Relaxed structures: Pnma LaLuO3(100) on I-42m Cu2CdSiTe4(110)

2 cells of LaLuO3(100) on 2 of Cu2CdSiTe4(110), with [010] along [1-10]; the film is strained by +4.3% and +2.0% in the plane and −2.2% along its normal. The learned potential PET-MAD placed the film on the substrate, for up to three pairs of terminations. DFT then relaxed up to 6 Å on each side of the interface, with the rest of the substrate held and the rest of the film rigid, and the same atoms of each slab alone.

The interface (12 Cd, 24 Cu, 28 La, 28 Lu, 84 O, 12 Si and 48 Te atoms), relaxed in r2SCAN+rVV10:
236
Lattice="5.1213 6.9759 0 -9.5022 6.9759 0 0 0 60.48" pbc="T T F"
Te -0.789 0.989 6.943
Te -2.98 7.965 6.943
Cu -5.198 7.498 7.758
Cu 2.113 7.498 7.758
Te -1.841 4.468 8.885
Te -4.031 11.444 8.885
Si -2.203 6.983 9.057
Si 5.109 6.983 9.057
Te -7.032 7.687 9.339
Te 0.279 7.687 9.339
Cd -4.21 3.408 9.76
Cd -6.401 10.384 9.76
Te -1.193 0.952 11.142
Te -3.383 7.928 11.142
Cu -1.245 3.551 11.212
Cu -3.436 10.527 11.212
Cu -5.723 6.955 11.425
Cu 1.588 6.955 11.425
Te 1.244 4.426 11.562
Te -0.946 11.402 11.562
Cd 0 0 13.52
Si -4.751 3.488 13.52
Si 2.561 3.488 13.52
Te -2.293 4.148 13.52
Cd -2.19 6.976 13.52
Te -6.835 7.921 13.52
Te 0.477 7.921 13.52
Te -4.483 11.124 13.52
Te -6.034 4.43 15.507
Te 1.278 4.43 15.507
Cu -1.095 3.488 15.683
Cu -5.846 6.976 15.683
Cu 1.465 6.976 15.683
Cu -3.286 10.464 15.683
Te -1.283 0.942 15.86
Te -3.473 7.918 15.86
Si 0 0 17.847
Cd -4.751 3.488 17.847
Cd 2.561 3.488 17.847
Te -2.084 4.433 17.847
Si -2.19 6.976 17.847
Te -7.044 7.636 17.847
Te 0.268 7.636 17.847
Te -4.274 11.409 17.847
Te -1.283 0.942 19.834
Te -3.473 7.918 19.834
Cu -1.095 3.488 20.01
Cu -5.846 6.976 20.01
Cu 1.465 6.976 20.01
Cu -3.286 10.464 20.01
Te -6.034 4.429 20.187
Te 1.278 4.43 20.187
Cd 0 0 22.174
Si -4.751 3.488 22.174
Si 2.561 3.488 22.174
Te -2.293 4.148 22.174
Cd -2.19 6.976 22.174
Te -6.835 7.921 22.174
Te 0.477 7.921 22.174
Te -4.483 11.124 22.174
Te -6.034 4.429 24.161
Te 1.278 4.43 24.161
Cu -1.095 3.488 24.337
Cu -5.846 6.976 24.337
Cu 1.465 6.976 24.337
Cu -3.286 10.464 24.337
Te -1.283 0.942 24.514
Te -3.473 7.918 24.514
Si 0 0 26.501
Cd -4.751 3.488 26.501
Cd 2.561 3.488 26.501
Te -2.084 4.433 26.501
Si -2.19 6.976 26.501
Te -7.044 7.636 26.501
Te 0.268 7.636 26.501
Te -4.274 11.409 26.501
Te -3.493 7.919 28.501
Te 3.81 7.906 28.479
Cu -1.075 3.507 28.667
Te -6.022 4.494 28.749
Cu -3.264 10.508 28.702
Te 1.291 4.457 28.766
Cu 1.343 7.021 28.783
Cu -5.987 7.078 28.813
Cd -8.994 6.782 30.231
Cd -1.808 6.664 30.341
Si 2.564 3.603 30.792
Si 0.279 10.478 30.761
Te -2.284 3.897 30.891
Te 0.558 7.966 31.044
Te -4.399 11.001 30.973
Te -6.672 8.046 31.101
Te -6.099 4.532 32.601
Te 1.339 4.719 32.615
Cu -1.228 5.291 32.612
Cu -3.338 12.628 32.564
O -1.202 5.737 34.412
O -8.249 6.129 34.351
O -3.407 2.506 34.556
O -5.8 9.185 34.574
La 0.977 7.222 35.149
La -3.861 10.578 35.189
O 0.348 2.191 35.289
Lu 2.15 3.467 35.352
O -4.363 5.709 35.408
Lu -2.604 6.956 35.437
Lu 4.811 7.099 35.409
Lu 0.064 10.578 35.367
La -1.565 3.515 35.5
La -6.248 7.11 35.472
O -0.897 8.489 35.572
O -5.616 11.984 35.598
O 1.069 5.1 36.421
O 2.966 7.67 36.437
O -1.815 11.151 36.413
O -3.676 8.562 36.464
O -8.7 6.835 37.097
O -4.052 3.315 37.187
O -2.006 6.047 37.153
O -6.785 9.59 37.191
O -1.042 3.225 37.921
O -5.793 6.739 37.925
La 3.274 5.385 37.954
La -1.433 8.92 37.965
Lu -0.25 5.337 38.188
Lu -5.01 8.835 38.213
Lu 2.303 8.825 38.22
Lu -2.439 12.321 38.187
La 0.896 1.837 38.446
La -3.889 5.306 38.427
O 0.501 7.47 38.389
O -4.252 10.968 38.374
O 1.465 4.742 39.376
O 3.37 7.335 39.38
O -3.269 8.279 39.39
O -1.358 10.855 39.369
O -3.432 2.994 39.964
O -1.53 5.578 39.963
O -8.183 6.482 39.964
O -6.282 9.066 39.963
O 0.288 2.261 40.846
O -4.463 5.749 40.846
La 1.092 7.041 40.862
La -3.659 10.529 40.862
Lu 2.113 3.604 41.112
Lu -2.638 7.092 41.112
Lu 4.675 7.093 41.111
Lu -0.076 10.581 41.111
La -1.615 3.659 41.358
La -6.366 7.147 41.358
O -0.814 8.435 41.376
O -5.566 11.923 41.376
O 1.004 5.121 42.254
O 2.908 7.71 42.252
O -3.747 8.609 42.254
O -1.843 11.198 42.252
O -3.933 3.377 42.881
O -2.03 5.961 42.88
O -8.684 6.865 42.881
O -6.781 9.449 42.88
O -1 3.207 43.757
La 3.32 5.405 43.778
O -5.751 6.695 43.757
La -1.432 8.893 43.778
Lu -0.261 5.352 44.022
Lu -5.013 8.839 44.022
Lu 2.299 8.837 44.023
Lu -2.452 12.325 44.023
La 0.909 1.808 44.269
La -3.842 5.296 44.269
O 0.471 7.497 44.288
O -4.28 10.985 44.288
O 1.503 4.743 45.172
O 3.407 7.32 45.169
O -3.248 8.231 45.172
O -1.344 10.808 45.169
O -3.432 2.994 45.79
O -1.53 5.578 45.789
O -8.183 6.482 45.79
O -6.282 9.066 45.789
O 0.288 2.261 46.672
O -4.463 5.749 46.672
La 1.092 7.041 46.688
La -3.659 10.529 46.688
Lu 2.113 3.604 46.938
Lu -2.638 7.092 46.938
Lu 4.675 7.093 46.937
Lu -0.076 10.581 46.937
La -1.615 3.659 47.184
La -6.366 7.147 47.184
O -0.814 8.435 47.202
O -5.566 11.923 47.202
O 1.004 5.121 48.08
O 2.908 7.71 48.078
O -3.747 8.609 48.08
O -1.843 11.198 48.078
O -3.933 3.377 48.707
O -2.03 5.961 48.706
O -8.684 6.865 48.707
O -6.781 9.449 48.706
La 3.328 5.406 49.571
La -1.423 8.894 49.571
O -1.034 3.24 49.683
O -5.785 6.728 49.683
Lu -0.284 5.382 49.885
Lu -5.035 8.87 49.885
Lu 2.266 8.857 49.885
Lu -2.485 12.345 49.885
La 0.949 1.785 50.163
La -3.802 5.273 50.163
O 0.471 7.502 50.181
O -4.28 10.99 50.181
O 1.531 4.678 50.905
O 3.48 7.335 50.905
O -3.22 8.166 50.905
O -1.271 10.823 50.905
O -3.501 3.122 51.614
O -1.66 5.627 51.617
O -8.252 6.61 51.614
O -6.411 9.115 51.617
O 0.358 2.215 52.54
O -4.394 5.702 52.54
Lu 2.034 3.807 52.71
La 0.972 7.134 52.674
Lu 4.464 7.121 52.708
Lu -2.717 7.295 52.71
La -3.779 10.621 52.674
Lu -0.287 10.609 52.708
La -1.461 3.553 52.885
La -6.212 7.041 52.885
O -0.896 8.505 52.973
O -5.647 11.993 52.973
O 0.477 5.002 53.56
O 2.853 8.242 53.559
O -4.274 8.49 53.56
O -1.898 11.73 53.559

The strained slab of Pnma LaLuO3(100) alone (28 La, 28 Lu and 84 O atoms), relaxed in r2SCAN+rVV10:
140
Lattice="5.1213 6.9759 0 -9.5022 6.9759 0 0 0 33.6" pbc="T T F"
O -1.051 5.708 7.315
O -5.802 9.193 7.317
O 1.707 9.462 7.315
O -3.047 12.949 7.312
O 0.368 2.187 7.908
O -4.384 5.676 7.91
La 0.902 7.162 8.046
La -3.848 10.651 8.045
Lu 4.854 7.074 8.15
Lu 2.172 3.419 8.151
La -1.524 3.577 8.181
Lu -2.581 6.908 8.151
La -6.279 7.062 8.183
Lu 0.103 10.562 8.15
O -0.943 8.518 8.283
O -5.694 12.005 8.283
O 1.097 5.04 9.241
O 2.986 7.611 9.241
O -3.652 8.53 9.243
O -1.765 11.103 9.239
O -4.044 3.345 9.938
O -2.059 6.05 9.938
O -8.789 6.836 9.934
O -6.81 9.54 9.94
O -1.036 3.218 10.669
La 3.257 5.432 10.701
O -5.787 6.706 10.67
La -1.492 8.922 10.701
Lu -0.272 5.319 10.954
O 0.488 7.466 11.043
Lu -5.022 8.807 10.954
Lu 2.31 8.835 10.954
O -4.263 10.956 11.045
Lu -2.441 12.324 10.954
La 0.869 1.821 11.236
La -3.884 5.307 11.236
O 1.448 4.781 12.167
O 3.338 7.355 12.166
O -3.302 8.272 12.168
O -1.412 10.844 12.166
O -3.445 2.99 12.731
O -1.543 5.574 12.731
O -8.196 6.478 12.731
O -6.294 9.062 12.731
O 0.275 2.258 13.614
O -4.476 5.746 13.614
La 1.079 7.037 13.63
La -3.672 10.525 13.63
Lu 2.1 3.601 13.88
Lu -2.651 7.089 13.88
Lu 4.663 7.089 13.879
Lu -0.089 10.577 13.879
La -1.628 3.655 14.125
La -6.379 7.143 14.125
O -0.827 8.432 14.144
O -5.578 11.92 14.144
O 0.992 5.118 15.022
O 2.895 7.706 15.02
O -3.76 8.606 15.022
O -1.856 11.194 15.02
O -3.946 3.373 15.649
O -2.043 5.957 15.648
O -8.697 6.861 15.649
O -6.794 9.445 15.648
O -1.013 3.203 16.524
La 3.307 5.401 16.546
O -5.764 6.691 16.524
La -1.444 8.889 16.546
Lu -0.274 5.348 16.79
Lu -5.025 8.836 16.79
Lu 2.286 8.833 16.791
Lu -2.465 12.321 16.791
La 0.896 1.804 17.037
La -3.855 5.292 17.037
O 0.459 7.493 17.055
O -4.293 10.981 17.055
O 1.49 4.739 17.94
O 3.394 7.316 17.936
O -3.261 8.227 17.94
O -1.357 10.804 17.936
O -3.445 2.99 18.557
O -1.543 5.574 18.557
O -8.196 6.478 18.557
O -6.294 9.062 18.557
O 0.275 2.258 19.44
O -4.476 5.746 19.44
La 1.079 7.037 19.456
La -3.672 10.525 19.456
Lu 2.1 3.601 19.706
Lu -2.651 7.089 19.706
Lu 4.663 7.089 19.705
Lu -0.089 10.577 19.705
La -1.628 3.655 19.951
La -6.379 7.143 19.951
O -0.827 8.432 19.97
O -5.578 11.92 19.97
O 0.992 5.118 20.848
O 2.895 7.706 20.846
O -3.76 8.606 20.848
O -1.856 11.194 20.846
O -3.946 3.373 21.475
O -2.043 5.957 21.474
O -8.697 6.861 21.475
O -6.794 9.445 21.474
La 3.315 5.402 22.339
La -1.436 8.89 22.339
O -1.047 3.236 22.45
O -5.798 6.724 22.45
Lu -0.297 5.378 22.653
Lu -5.048 8.866 22.653
Lu 2.253 8.854 22.652
Lu -2.498 12.342 22.652
La 0.936 1.781 22.931
La -3.815 5.269 22.931
O 0.458 7.499 22.948
O -4.293 10.987 22.948
O 1.518 4.674 23.672
O 3.467 7.331 23.672
O -3.233 8.162 23.672
O -1.284 10.819 23.672
O -3.513 3.119 24.381
O -1.673 5.624 24.385
O -8.264 6.606 24.381
O -6.424 9.111 24.385
O 0.345 2.211 25.308
O -4.406 5.699 25.308
La 0.959 7.13 25.442
La -3.792 10.618 25.442
Lu 2.021 3.803 25.477
Lu 4.451 7.117 25.476
Lu -2.73 7.291 25.477
Lu -0.3 10.605 25.476
La -1.473 3.549 25.652
La -6.224 7.037 25.652
O -0.908 8.501 25.741
O -5.659 11.989 25.741
O 0.464 4.998 26.327
O 2.84 8.239 26.327
O -4.287 8.486 26.327
O -1.911 11.726 26.327
